Relaxed point defects in InGa2Se3 (P-31m)

Each is one defect in a periodic cell, named by the atoms that it adds and removes. Nearby atoms may have rearranged, and its site needn't be the most stable one. Unless it was free, the lattice is the bulk crystal's, which may come from another functional.

One In vacancy (Ga16In7Se24, charge +1), relaxed in r2SCAN+rVV10:
47
Lattice="-6.6922 0 8.1703 -6.6922 0 -8.1703 0 -11.5913 0" pbc="T T T"
Ga -6.756 -7.672 -7.004
Ga -6.693 -3.947 -6.963
Se -7.745 -9.773 -6.262
Se -7.723 -1.831 -6.279
Se -7.684 -5.806 -5.668
Se -5.473 -9.532 -2.574
Se -8.827 -3.685 -2.604
Se -2.171 -7.848 -2.48
Se -5.754 -5.784 -2.456
Se -5.473 -2.045 -2.544
Se -8.839 -7.884 -2.44
Se -2.156 -3.716 -2.399
Se -9.066 -0.017 -2.403
Se -2.124 -11.56 -1.949
In -10.014 -5.731 -1.456
In -6.63 -11.579 -1.391
Ga -10.062 -9.67 -1.329
Ga -6.624 -7.77 -1.273
In -3.362 -5.801 -1.349
Ga -6.703 -3.804 -1.292
Ga -10.011 -1.992 -1.25
Ga -3.406 -9.596 -1.219
Ga -3.392 -1.93 -1.237
In -0.057 -0.023 -0.036
Ga -10.029 -9.693 1.228
Ga -3.396 -9.628 1.219
Ga -6.633 -7.758 1.207
Ga -6.691 -3.82 1.202
Ga -9.964 -2.014 1.183
Ga -3.372 -1.927 1.233
In -10.002 -5.753 1.288
In -3.384 -5.813 1.391
In -6.642 -0.059 1.35
Se -11.278 -0.052 1.856
Se -11.236 -7.854 2.271
Se -7.891 -9.562 2.375
Se -7.611 -5.805 2.366
Se -11.231 -3.742 2.419
Se -4.273 -11.582 2.467
Se -4.545 -7.887 2.549
Se -4.548 -3.699 2.468
Se -7.89 -2.07 2.498
Se -5.705 -5.765 5.615
Se -5.693 -9.759 6.243
Se -5.644 -1.799 6.193
Ga -6.718 -7.62 6.893
Ga -6.675 -3.888 6.924

One In vacancy (Ga16In7Se24, charge -1), relaxed in r2SCAN+rVV10:
47
Lattice="-6.6922 0 8.1703 -6.6922 0 -8.1703 0 -11.5913 0" pbc="T T T"
Ga -6.705 -7.634 -6.993
Ga -6.708 -3.958 -6.98
Se -7.741 -9.748 -6.298
Se -7.744 -1.847 -6.284
Se -7.671 -5.802 -5.62
Se -5.485 -9.548 -2.552
Se -8.823 -7.879 -2.563
Se -8.824 -3.704 -2.571
Se -9.094 -11.589 -2.494
Se -5.49 -2.035 -2.538
Se -2.159 -7.848 -2.438
Se -5.746 -5.79 -2.392
Se -2.159 -3.733 -2.433
Se -2.13 -0.002 -1.969
In -10.026 -5.788 -1.469
In -6.707 -11.582 -1.39
Ga -9.985 -9.629 -1.256
Ga -6.69 -7.795 -1.277
In -3.334 -5.792 -1.312
Ga -6.697 -3.791 -1.27
Ga -9.985 -1.961 -1.258
Ga -3.4 -9.638 -1.23
Ga -3.403 -1.952 -1.216
Ga -9.983 -9.639 1.163
Ga -3.393 -9.639 1.191
Ga -6.682 -7.79 1.214
Ga -6.69 -3.8 1.221
Ga -3.394 -1.953 1.203
Ga -9.98 -1.95 1.163
In -10.053 -5.798 1.262
In -6.677 -0.007 1.349
In -3.36 -5.8 1.417
Se -11.266 -0.001 1.89
Se -7.642 -5.798 2.344
Se -4.288 -11.589 2.447
Se -11.228 -7.859 2.378
Se -11.224 -3.732 2.375
Se -7.893 -9.544 2.481
Se -4.551 -7.895 2.507
Se -4.556 -3.704 2.507
Se -7.9 -2.05 2.494
Se -5.713 -5.789 5.562
Se -5.628 -9.743 6.202
Se -5.636 -1.836 6.223
Ga -6.673 -7.64 6.915
Ga -6.676 -3.949 6.928
In -6.694 -11.587 8.123

One In vacancy (Ga16In7Se24, charge -3), relaxed in r2SCAN+rVV10:
47
Lattice="-6.6922 0 8.1703 -6.6922 0 -8.1703 0 -11.5913 0" pbc="T T T"
Ga -6.755 -7.756 -6.978
Ga -6.744 -3.835 -6.975
Se -7.848 -9.607 -5.908
Se -7.845 -1.984 -5.913
Se -7.617 -5.794 -5.714
Se -9.097 -11.584 -2.485
Se -5.517 -9.52 -2.491
Se -8.821 -7.855 -2.5
Se -8.82 -3.728 -2.507
Se -5.508 -2.063 -2.486
Se -2.151 -7.878 -2.438
Se -5.711 -5.787 -2.424
Se -2.153 -3.706 -2.43
Se -2.327 -11.579 -2.31
In -6.725 -11.587 -1.391
In -10.065 -5.788 -1.44
Ga -10.077 -9.633 -1.271
Ga -6.692 -7.746 -1.263
In -3.294 -5.794 -1.34
Ga -6.696 -3.833 -1.261
Ga -10.066 -1.952 -1.271
Ga -3.367 -9.705 -1.239
Ga -3.358 -1.869 -1.238
Ga -10.025 -9.716 1.178
Ga -3.305 -9.632 1.214
Ga -6.688 -7.747 1.206
Ga -6.681 -3.847 1.207
Ga -3.305 -1.955 1.213
Ga -10.028 -1.884 1.18
In -10.089 -5.797 1.28
In -6.657 -0.005 1.342
In -3.316 -5.802 1.382
Se -11.064 -0.004 2.242
Se -7.872 -9.522 2.428
Se -11.239 -7.884 2.367
Se -4.562 -7.862 2.446
Se -7.674 -5.795 2.372
Se -11.234 -3.715 2.381
Se -4.554 -3.737 2.446
Se -7.872 -2.077 2.426
Se -4.278 0 2.426
Se -5.761 -5.793 5.647
Se -5.523 -1.989 5.846
Se -5.538 -9.608 5.854
Ga -6.638 -7.752 6.909
Ga -6.634 -3.836 6.91
In -6.693 -0.004 8.127

One In vacancy (Ga16In7Se24, charge -2, atomic moments summing to 0.7 μB), relaxed in r2SCAN+rVV10:
47
Lattice="-6.6922 0 8.1703 -6.6922 0 -8.1703 0 -11.5913 0" pbc="T T T"
Ga -6.736 -7.674 -6.98
Ga -6.732 -3.918 -6.977
Se -7.794 -9.683 -6.131
Se -7.788 -1.909 -6.128
Se -7.655 -5.797 -5.639
Se -9.098 -11.588 -2.495
Se -5.509 -9.529 -2.532
Se -8.825 -7.871 -2.546
Se -8.821 -3.711 -2.546
Se -5.508 -2.052 -2.526
Se -2.155 -7.863 -2.439
Se -5.72 -5.791 -2.405
Se -2.152 -3.718 -2.43
Se -2.216 -11.584 -2.112
In -10.043 -5.788 -1.464
In -6.717 -11.584 -1.399
Ga -10.023 -9.628 -1.264
Ga -6.698 -7.77 -1.275
In -3.307 -5.792 -1.323
Ga -6.697 -3.814 -1.269
Ga -10.018 -1.959 -1.26
Ga -3.396 -9.665 -1.237
Ga -3.394 -1.914 -1.233
Ga -9.984 -9.675 1.171
Ga -3.364 -9.629 1.198
Ga -6.681 -7.777 1.21
Ga -6.686 -3.82 1.215
Ga -3.359 -1.961 1.201
Ga -9.98 -1.925 1.177
In -10.075 -5.796 1.265
In -6.665 -0.004 1.342
In -3.339 -5.8 1.407
Se -11.164 -0.006 2.047
Se -7.661 -5.801 2.346
Se -11.232 -7.872 2.366
Se -11.232 -3.724 2.375
Se -4.283 -0.001 2.434
Se -7.873 -9.535 2.468
Se -4.558 -7.878 2.488
Se -4.558 -3.716 2.485
Se -7.87 -2.059 2.476
Se -5.727 -5.793 5.578
Se -5.597 -9.675 6.069
Se -5.591 -1.91 6.073
Ga -6.659 -7.667 6.917
Ga -6.653 -3.92 6.92
In -6.69 0 8.136

One Ga vacancy (Ga15In8Se24, charge +1), relaxed in r2SCAN+rVV10:
47
Lattice="-6.6922 0 8.1703 -6.6922 0 -8.1703 0 -11.5913 0" pbc="T T T"
Ga -6.654 -3.884 -7.07
In -6.63 -0.055 -6.76
Se -7.482 -6.126 -6.55
Se -7.739 -9.289 -6.544
Se -7.872 -2.157 -5.793
Se -5.575 -9.494 -2.608
Se -5.869 -5.792 -2.588
Se -9.143 -11.523 -2.46
Se -2.198 -3.706 -2.536
Se -5.532 -2.055 -2.486
Se -2.424 -11.565 -2.413
Se -8.876 -3.714 -2.408
Se -8.875 -7.873 -2.349
Se -2.103 -7.822 -2.187
In -6.721 -11.543 -1.392
In -3.519 -5.724 -1.441
Ga -3.514 -9.63 -1.305
Ga -6.674 -7.734 -1.254
In -10.019 -5.781 -1.253
Ga -6.676 -3.868 -1.259
Ga -3.388 -1.953 -1.27
Ga -10.016 -1.873 -1.227
Ga -9.977 -9.66 -1.038
Ga -3.409 -9.672 1.131
Ga -6.597 -7.786 1.238
Ga -6.621 -3.874 1.212
Ga -3.356 -1.962 1.196
Ga -9.984 -1.919 1.23
In -6.627 -11.578 1.337
In -3.409 -5.802 1.262
Ga -9.913 -9.637 1.395
In -9.965 -5.921 1.531
Se -11.225 -3.755 2.326
Se -11.258 -7.919 2.37
Se -7.519 -5.823 2.437
Se -7.83 -2.082 2.418
Se -4.214 -0.005 2.433
Se -4.459 -7.887 2.477
Se -4.49 -3.731 2.488
Se -10.954 -0.033 2.49
Se -7.747 -9.541 2.558
Se -5.491 -2.006 5.723
Se -5.817 -5.952 6.147
Se -5.59 -9.276 6.279
In -6.734 -11.545 6.783
Ga -6.745 -3.806 6.812
Ga -7.016 -7.671 7.73

One Ga vacancy (Ga15In8Se24, charge +3), loosely relaxed in r2SCAN+rVV10:
47
Lattice="-6.6922 0 8.1703 -6.6922 0 -8.1703 0 -11.5913 0" pbc="T T T"
Ga -6.592 -3.95 -6.958
Se -7.476 -6.24 -6.557
In -6.608 -0.312 -5.812
Se -7.997 -2.398 -5.599
Se -5.591 -9.452 -2.666
Se -9.047 -11.557 -2.45
Se -2.414 -11.546 -2.49
Se -8.857 -7.787 -2.533
Se -8.906 -3.589 -2.505
Se -5.805 -5.737 -2.442
Se -2.12 -3.631 -2.387
Se -5.52 -1.995 -2.417
Se -1.989 -7.852 -1.944
In -3.371 -5.734 -1.606
Ga -3.559 -9.683 -1.357
In -9.958 -5.68 -1.375
In -6.666 -11.474 -1.306
Ga -9.985 -9.599 -1.333
Ga -6.737 -7.746 -1.29
Ga -6.781 -3.775 -1.252
Ga -3.372 -1.847 -1.235
Ga -9.992 -1.836 -1.138
Ga -3.522 -9.927 1.069
Ga -10 -9.65 1.148
Se -0.99 -9.944 1.184
Ga -6.695 -7.792 1.191
Ga -6.759 -3.946 1.217
Ga -3.371 -1.929 1.229
In -3.327 -5.919 1.344
In -9.924 -5.782 1.347
Ga -9.955 -2.035 1.317
In -6.707 -0.03 1.442
Se -11.562 -7.834 1.624
Se -4.464 -8.013 2.328
Se -4.53 -3.83 2.299
Se -10.811 -11.59 2.505
Se -7.943 -9.504 2.477
Se -7.574 -5.894 2.507
Se -11.213 -3.791 2.525
Se -7.825 -2.154 2.531
Se -4.297 -0.079 2.574
Se -5.759 -5.731 5.961
Se -5.581 -9.214 6.062
Se -5.585 -1.693 6.081
In -6.917 -11.193 7.01
Ga -6.654 -3.697 6.99
Ga -6.449 -7.414 7.671

One Ga vacancy (Ga15In8Se24, charge -1), relaxed in r2SCAN+rVV10:
47
Lattice="-6.6922 0 8.1703 -6.6922 0 -8.1703 0 -11.5913 0" pbc="T T T"
Ga -6.707 -3.786 -6.978
In -6.702 -0.097 -6.817
Se -7.777 -9.359 -6.269
Se -7.543 -5.986 -6.298
Se -7.914 -2.109 -5.617
Se -9.079 -11.585 -2.508
Se -5.488 -9.478 -2.539
Se -8.846 -7.886 -2.481
Se -5.788 -5.806 -2.547
Se -8.813 -3.715 -2.494
Se -2.401 -11.588 -2.444
Se -2.149 -3.71 -2.446
Se -5.483 -2.057 -2.38
Se -1.945 -7.862 -1.92
In -6.694 -11.522 -1.372
In -9.983 -5.776 -1.351
In -3.423 -5.771 -1.374
Ga -6.704 -7.731 -1.261
Ga -10.042 -1.932 -1.289
Ga -9.98 -9.69 -1.204
Ga -3.413 -9.674 -1.215
Ga -6.684 -3.899 -1.244
Ga -3.309 -1.925 -1.202
Ga -9.962 -9.676 1.218
Ga -3.392 -9.704 1.207
Ga -6.665 -7.736 1.25
Ga -6.687 -3.907 1.235
Ga -10.069 -1.93 1.196
In -3.402 -5.79 1.331
Ga -3.339 -1.94 1.283
In -6.689 -11.534 1.372
In -9.95 -5.78 1.353
Se -11.428 -7.864 1.918
Se -11.236 -3.721 2.424
Se -7.894 -2.071 2.373
Se -10.977 -0.004 2.436
Se -7.885 -9.481 2.537
Se -4.525 -7.895 2.478
Se -7.586 -5.815 2.53
Se -4.558 -3.728 2.489
Se -4.304 -0.005 2.508
Se -5.46 -2.089 5.593
Se -5.831 -5.973 6.25
Se -5.604 -9.346 6.286
In -6.679 -0.092 6.814
Ga -6.667 -3.781 6.933
Ga -6.689 -7.736 8.166

One Ga vacancy (Ga15In8Se24, charge -3), loosely relaxed in r2SCAN+rVV10:
47
Lattice="-6.6922 0 8.1703 -6.6922 0 -8.1703 0 -11.5913 0" pbc="T T T"
Ga -6.759 -3.91 -6.946
In -6.747 -11.492 -6.82
Se -7.903 -9.442 -5.826
Se -7.623 -5.813 -5.784
Se -7.881 -2.044 -5.754
Se -5.515 -9.522 -2.49
Se -8.852 -7.86 -2.473
Se -5.753 -5.793 -2.498
Se -8.839 -3.71 -2.475
Se -5.469 -2.074 -2.455
Se -9.072 -0.011 -2.493
Se -2.389 -11.582 -2.435
Se -2.151 -3.734 -2.435
Se -2.129 -7.885 -2.334
In -6.699 -11.584 -1.393
In -10.105 -5.781 -1.389
Ga -10.061 -9.673 -1.256
Ga -6.713 -7.729 -1.28
In -3.354 -5.845 -1.346
Ga -6.696 -3.875 -1.277
Ga -10.046 -1.924 -1.273
Ga -3.367 -9.623 -1.221
Ga -3.306 -1.931 -1.234
Ga -3.31 -9.682 1.246
Ga -10.025 -9.601 1.213
Ga -6.663 -7.737 1.195
Ga -6.681 -3.883 1.186
Ga -10.084 -1.938 1.187
Ga -3.336 -1.928 1.231
In -10.064 -5.886 1.33
In -6.668 -0.003 1.323
In -3.265 -5.79 1.374
Se -7.844 -9.532 2.422
Se -11.218 -7.901 2.372
Se -4.545 -7.864 2.42
Se -7.622 -5.802 2.402
Se -11.241 -3.743 2.384
Se -4.561 -3.71 2.418
Se -7.907 -2.084 2.37
Se -10.985 0.001 2.394
Se -4.317 -0.03 2.458
Se -5.761 -5.782 5.735
Se -5.502 -2.052 5.707
Se -5.471 -9.487 5.756
In -6.638 -11.526 6.808
Ga -6.651 -3.888 6.931
Ga -6.658 -7.728 7.835

One Ga vacancy (Ga15In8Se24, charge +2, atomic moments summing to 0.7 μB), loosely relaxed in r2SCAN+rVV10:
47
Lattice="-6.6922 0 8.1703 -6.6922 0 -8.1703 0 -11.5913 0" pbc="T T T"
Ga -6.623 -3.969 -6.963
Se -7.517 -6.22 -6.505
In -6.585 -0.306 -5.851
Se -7.991 -2.375 -5.606
Se -5.588 -9.453 -2.66
Se -9.052 -11.57 -2.507
Se -2.419 -11.552 -2.462
Se -8.852 -7.807 -2.539
Se -5.82 -5.743 -2.522
Se -8.895 -3.608 -2.495
Se -2.144 -3.655 -2.422
Se -5.517 -2.006 -2.412
Se -1.979 -7.842 -1.973
In -3.419 -5.741 -1.517
Ga -3.542 -9.65 -1.359
In -9.95 -5.702 -1.364
In -6.683 -11.48 -1.325
Ga -9.957 -9.63 -1.318
Ga -6.727 -7.717 -1.302
Ga -6.754 -3.816 -1.255
Ga -3.363 -1.883 -1.228
Ga -9.988 -1.836 -1.162
Ga -3.543 -9.877 1.058
Ga -9.965 -9.638 1.123
Se -0.997 -9.932 1.183
Ga -6.667 -7.785 1.192
Ga -6.71 -3.934 1.221
Ga -3.396 -1.957 1.238
In -3.376 -5.875 1.288
In -9.915 -5.807 1.342
Ga -9.955 -2.03 1.287
In -6.719 -0.01 1.413
Se -11.526 -7.863 1.688
Se -4.46 -7.987 2.368
Se -4.533 -3.809 2.407
Se -7.924 -9.494 2.486
Se -7.559 -5.88 2.498
Se -11.213 -3.791 2.485
Se -7.828 -2.142 2.5
Se -4.305 -0.062 2.534
Se -10.792 0.001 2.493
Se -5.766 -5.747 6.008
Se -5.556 -9.208 6.088
Se -5.601 -1.711 6.094
In -6.909 -11.181 7.002
Ga -6.707 -3.709 6.992
Ga -6.468 -7.424 7.741

One Ga vacancy (Ga15In8Se24, charge +4, atomic moments summing to 0.6 μB), loosely relaxed in r2SCAN+rVV10:
47
Lattice="-6.6922 0 8.1703 -6.6922 0 -8.1703 0 -11.5913 0" pbc="T T T"
Ga -6.64 -3.922 -6.972
Se -7.469 -6.233 -6.583
In -6.614 -0.305 -5.772
Se -8.007 -2.401 -5.558
Se -5.59 -9.457 -2.686
Se -9.047 -11.561 -2.505
Se -2.405 -11.54 -2.509
Se -8.852 -7.809 -2.465
Se -5.801 -5.737 -2.393
Se -8.922 -3.595 -2.399
Se -2.125 -3.609 -2.412
Se -5.513 -1.985 -2.439
Se -2.006 -7.857 -1.927
In -3.348 -5.722 -1.663
Ga -3.572 -9.703 -1.362
In -10.01 -5.72 -1.447
In -6.684 -11.472 -1.315
Ga -9.993 -9.657 -1.304
Ga -6.701 -7.775 -1.274
Ga -6.741 -3.742 -1.243
Ga -3.369 -1.825 -1.239
Ga -10.018 -1.768 -1.125
Ga -3.52 -9.948 1.058
Se -0.987 -9.957 1.173
Ga -9.969 -9.695 1.154
Ga -6.675 -7.856 1.189
Ga -6.735 -3.885 1.206
Ga -3.353 -1.92 1.226
Ga -9.933 -1.965 1.32
In -3.317 -5.944 1.381
In -9.965 -5.829 1.419
In -6.699 -0.022 1.428
Se -11.54 -7.866 1.616
Se -4.456 -8.032 2.334
Se -4.512 -3.839 2.281
Se -7.575 -5.887 2.395
Se -11.206 -3.779 2.44
Se -7.932 -9.513 2.508
Se -7.816 -2.137 2.544
Se -10.812 -11.58 2.569
Se -4.3 -0.085 2.571
Se -5.802 -5.715 5.987
Se -5.571 -9.202 6.061
Se -5.587 -1.679 6.057
In -6.917 -11.186 6.998
Ga -6.679 -3.65 6.991
Ga -6.471 -7.439 7.67

One Ga vacancy (Ga15In8Se24, charge -2, atomic moments summing to 0.7 μB), relaxed in r2SCAN+rVV10:
47
Lattice="-6.6922 0 8.1703 -6.6922 0 -8.1703 0 -11.5913 0" pbc="T T T"
Ga -6.733 -3.81 -6.985
In -6.721 -0.037 -6.846
Se -7.823 -9.392 -6.141
Se -7.572 -5.914 -6.141
Se -7.905 -2.075 -5.665
Se -5.517 -9.498 -2.543
Se -8.854 -7.878 -2.489
Se -5.79 -5.799 -2.545
Se -8.822 -3.712 -2.502
Se -9.064 0 -2.529
Se -2.399 -11.587 -2.438
Se -2.152 -3.716 -2.445
Se -5.477 -2.066 -2.405
Se -2.026 -7.868 -2.114
In -6.697 -11.545 -1.386
In -10.032 -5.774 -1.375
In -3.409 -5.804 -1.384
Ga -6.717 -7.73 -1.281
Ga -6.694 -3.894 -1.264
Ga -10.044 -1.922 -1.315
Ga -10.009 -9.695 -1.238
Ga -3.411 -9.643 -1.242
Ga -3.306 -1.928 -1.214
Ga -3.368 -9.698 1.196
Ga -9.971 -9.646 1.202
Ga -6.66 -7.736 1.221
Ga -6.679 -3.901 1.205
Ga -10.084 -1.93 1.161
In -6.68 -11.555 1.341
In -9.983 -5.821 1.332
In -3.359 -5.78 1.324
Ga -3.336 -1.927 1.26
Se -11.351 -7.882 2.073
Se -7.906 -2.078 2.343
Se -4.527 -7.882 2.443
Se -11.238 -3.725 2.385
Se -10.981 -0.001 2.397
Se -7.857 -9.503 2.491
Se -7.592 -5.807 2.476
Se -4.557 -3.716 2.454
Se -4.312 -0.008 2.482
Se -5.471 -2.069 5.596
Se -5.809 -5.897 6.043
Se -5.55 -9.395 6.068
In -6.65 -0.038 6.789
Ga -6.652 -3.805 6.913
Ga -6.701 -7.732 8.099

One Se vacancy (Ga16In8Se23, charge +2), relaxed in r2SCAN+rVV10:
47
Lattice="-6.6922 0 8.1703 -6.6922 0 -8.1703 0 -11.5913 0" pbc="T T T"
Ga -6.712 -7.723 -6.93
Ga -6.713 -3.865 -6.93
In -6.956 -0.013 -6.903
Se -7.908 -9.52 -5.699
Se -7.618 -5.796 -5.679
Se -7.9 -2.08 -5.672
Se -9.062 -11.584 -2.536
Se -8.81 -7.823 -2.488
Se -8.805 -3.756 -2.453
Se -5.473 -9.51 -2.439
Se -2.158 -7.867 -2.419
Se -5.714 -5.791 -2.437
Se -2.156 -3.71 -2.419
Se -5.473 -2.074 -2.432
Se -2.389 -11.589 -2.324
In -6.675 -11.584 -1.378
Ga -10.022 -9.648 -1.412
In -10.063 -5.797 -1.357
Ga -10.028 -1.92 -1.405
In -3.34 -5.787 -1.311
Ga -3.356 -9.62 -1.172
Ga -6.667 -7.719 -1.229
Ga -6.654 -3.869 -1.213
Ga -3.355 -1.965 -1.166
Ga -9.851 -9.302 1.024
Ga -9.855 -2.272 1.026
Ga -3.426 -9.636 1.283
Ga -6.677 -7.704 1.25
Ga -6.664 -3.895 1.261
Ga -3.41 -1.959 1.292
In -6.705 -0.005 1.326
In -10.013 -5.807 1.375
In -3.338 -5.804 1.407
Se -11.226 -3.668 2.437
Se -7.934 -9.537 2.458
Se -11.235 -7.935 2.452
Se -4.572 -7.859 2.524
Se -7.648 -5.8 2.497
Se -4.557 -3.742 2.528
Se -7.932 -2.064 2.456
Se -4.345 -0.004 2.489
Se -5.51 -9.471 5.69
Se -5.757 -5.789 5.728
Se -5.51 -2.1 5.685
In -6.599 -11.582 6.712
Ga -6.721 -7.699 6.957
Ga -6.717 -3.877 6.955

One Se vacancy (Ga16In8Se23, charge -2), relaxed in r2SCAN+rVV10:
47
Lattice="-6.6922 0 8.1703 -6.6922 0 -8.1703 0 -11.5913 0" pbc="T T T"
Ga -6.716 -7.739 -6.922
Ga -6.72 -3.858 -6.918
In -5.58 -11.579 -6.654
Se -7.75 -9.655 -5.832
Se -7.746 -1.928 -5.841
Se -7.735 -5.798 -5.747
Se -8.821 -7.877 -2.565
Se -8.814 -3.721 -2.593
Se -5.462 -9.546 -2.445
Se -2.151 -7.857 -2.416
Se -5.76 -5.792 -2.414
Se -2.151 -3.73 -2.413
Se -5.463 -2.041 -2.443
Se -9.131 -0.004 -2.445
Se -2.275 -11.589 -2.334
In -9.99 -5.79 -1.47
In -6.748 -11.589 -1.36
Ga -6.734 -7.764 -1.27
In -3.362 -5.794 -1.327
Ga -6.739 -3.821 -1.269
Ga -3.315 -9.671 -1.196
Ga -10.071 -9.599 -1.214
Ga -10.06 -2.014 -1.22
Ga -3.316 -1.917 -1.196
Ga -6.779 -7.813 1.207
Ga -6.788 -3.772 1.211
Ga -10.4 -9.671 1.289
Ga -3.253 -9.694 1.256
In -10.019 -5.781 1.25
Ga -10.394 -1.908 1.279
Ga -3.25 -1.89 1.254
In -3.448 -5.797 1.384
In -6.778 -0.002 1.366
Se -4.328 -11.59 2.43
Se -8.081 -9.553 2.395
Se -4.589 -7.941 2.413
Se -7.631 -5.795 2.383
Se -4.589 -3.649 2.405
Se -8.077 -2.035 2.408
Se -11.271 -7.686 2.478
Se -11.276 -3.888 2.48
Se -5.526 -9.505 5.671
Se -5.742 -5.795 5.705
Se -5.527 -2.086 5.685
Ga -6.653 -7.747 6.944
Ga -6.655 -3.852 6.95
In -6.55 -11.586 7.072

One Se vacancy (Ga16In8Se23, charge -4), loosely relaxed in r2SCAN+rVV10:
47
Lattice="-6.6922 0 8.1703 -6.6922 0 -8.1703 0 -11.5913 0" pbc="T T T"
Ga -6.759 -7.729 -7.028
Ga -6.737 -3.879 -7.013
Se -7.907 -9.623 -6.073
Se -7.878 -1.971 -6.074
Se -7.656 -5.806 -5.738
In -5.239 -11.589 -5.414
Se -9.107 -11.59 -2.666
Se -8.814 -7.833 -2.635
Se -8.798 -3.739 -2.644
Se -5.509 -9.524 -2.514
Se -2.192 -7.867 -2.472
Se -5.506 -2.048 -2.501
Se -5.714 -5.782 -2.431
Se -2.176 -3.707 -2.448
Se -2.141 -11.584 -1.985
In -10.029 -5.776 -1.506
In -6.815 -11.58 -1.45
Ga -10.014 -9.636 -1.291
Ga -6.745 -7.738 -1.309
In -3.318 -5.79 -1.33
Ga -6.743 -3.83 -1.289
Ga -9.984 -1.948 -1.257
Ga -3.397 -9.649 -1.208
Ga -3.392 -1.927 -1.195
In -12.999 -11.576 -0.241
Ga -10.245 -10.069 1.168
Ga -3.427 -9.593 1.219
Ga -6.806 -7.771 1.165
In -10.197 -5.804 1.211
Ga -6.807 -3.815 1.189
Ga -3.411 -1.985 1.229
Ga -10.213 -1.536 1.224
In -6.767 -0.015 1.289
In -3.369 -5.808 1.395
Se -11.267 -7.909 2.237
Se -7.773 -5.803 2.306
Se -11.255 -3.715 2.267
Se -4.374 -11.588 2.376
Se -7.969 -9.548 2.359
Se -4.674 -7.841 2.444
Se -4.649 -3.758 2.444
Se -7.945 -2.054 2.421
Se -5.762 -5.791 5.579
Se -5.571 -9.61 5.823
Se -5.545 -1.972 5.862
Ga -6.665 -7.728 6.863
Ga -6.646 -3.865 6.882

One Se vacancy (Ga16In8Se23, charge +1, atomic moments summing to 0.6 μB), relaxed in r2SCAN+rVV10:
47
Lattice="-6.6922 0 8.1703 -6.6922 0 -8.1703 0 -11.5913 0" pbc="T T T"
Ga -6.712 -7.701 -6.93
Ga -6.716 -3.88 -6.934
In -6.078 -0.008 -6.687
Se -7.78 -9.624 -5.853
Se -7.78 -1.964 -5.833
Se -7.656 -5.789 -5.675
Se -9.086 -11.589 -2.528
Se -5.497 -9.52 -2.462
Se -8.84 -7.865 -2.475
Se -2.401 -11.589 -2.359
Se -2.178 -7.845 -2.419
Se -5.762 -5.792 -2.411
Se -8.846 -3.725 -2.439
Se -2.18 -3.737 -2.433
Se -5.495 -2.076 -2.446
In -6.697 -11.589 -1.369
Ga -10.069 -9.673 -1.37
In -10.075 -5.803 -1.373
Ga -10.076 -1.902 -1.357
In -3.377 -5.787 -1.291
Ga -3.371 -9.632 -1.206
Ga -6.699 -7.749 -1.226
Ga -6.698 -3.845 -1.21
Ga -3.363 -1.96 -1.198
Ga -10.051 -9.536 1.101
Ga -10.063 -2.027 1.11
Ga -3.326 -9.698 1.244
Ga -6.702 -7.766 1.248
Ga -6.696 -3.832 1.261
Ga -3.32 -1.895 1.252
In -6.697 -0.004 1.347
In -10.006 -5.814 1.35
In -3.383 -5.795 1.43
Se -7.997 -9.572 2.445
Se -11.237 -3.707 2.425
Se -7.999 -2.023 2.44
Se -11.25 -7.898 2.453
Se -4.547 -7.93 2.481
Se -7.626 -5.802 2.454
Se -4.542 -3.667 2.496
Se -4.316 0 2.478
Se -5.56 -9.495 5.726
Se -5.756 -5.786 5.676
Se -5.56 -2.077 5.729
In -6.693 -11.579 6.852
Ga -6.729 -3.906 6.948
Ga -6.724 -7.667 6.951

One Se vacancy (Ga16In8Se23, charge -3, atomic moments summing to 0.6 μB), loosely relaxed in r2SCAN+rVV10:
47
Lattice="-6.6922 0 8.1703 -6.6922 0 -8.1703 0 -11.5913 0" pbc="T T T"
Ga -6.754 -3.858 -6.951
Ga -6.743 -7.756 -6.946
In -5.39 -11.577 -6.126
Se -7.859 -9.607 -5.865
Se -7.847 -1.981 -5.9
Se -7.718 -5.807 -5.755
Se -8.801 -3.739 -2.66
Se -8.809 -7.846 -2.625
Se -9.124 -11.587 -2.503
Se -5.466 -9.548 -2.484
Se -5.469 -2.034 -2.485
Se -2.165 -7.867 -2.441
Se -5.728 -5.79 -2.447
Se -2.165 -3.718 -2.437
Se -2.182 -11.586 -2.142
In -10.005 -5.779 -1.517
In -6.762 -11.587 -1.398
Ga -10.04 -9.583 -1.25
Ga -6.731 -7.754 -1.314
In -3.339 -5.793 -1.34
Ga -6.738 -3.826 -1.315
Ga -3.343 -9.658 -1.184
Ga -10.011 -2.018 -1.243
Ga -3.345 -1.924 -1.188
Ga -10.294 -9.751 1.238
Ga -6.796 -7.784 1.163
In -10.105 -5.78 1.195
Ga -6.802 -3.795 1.168
Ga -10.287 -1.827 1.248
Ga -3.334 -9.647 1.258
Ga -3.335 -1.945 1.252
In -6.773 -0.007 1.335
In -3.425 -5.799 1.376
Se -7.711 -5.793 2.32
Se -8.01 -9.534 2.387
Se -4.65 -7.886 2.415
Se -11.27 -7.739 2.401
Se -11.285 -3.841 2.402
Se -4.647 -3.707 2.415
Se -8.006 -2.057 2.415
Se -4.359 -0.003 2.416
Se -5.545 -9.563 5.746
Se -5.77 -5.8 5.671
Se -5.529 -2.033 5.775
Ga -6.666 -7.757 6.928
Ga -6.665 -3.852 6.93
In -6.417 -11.587 7.475
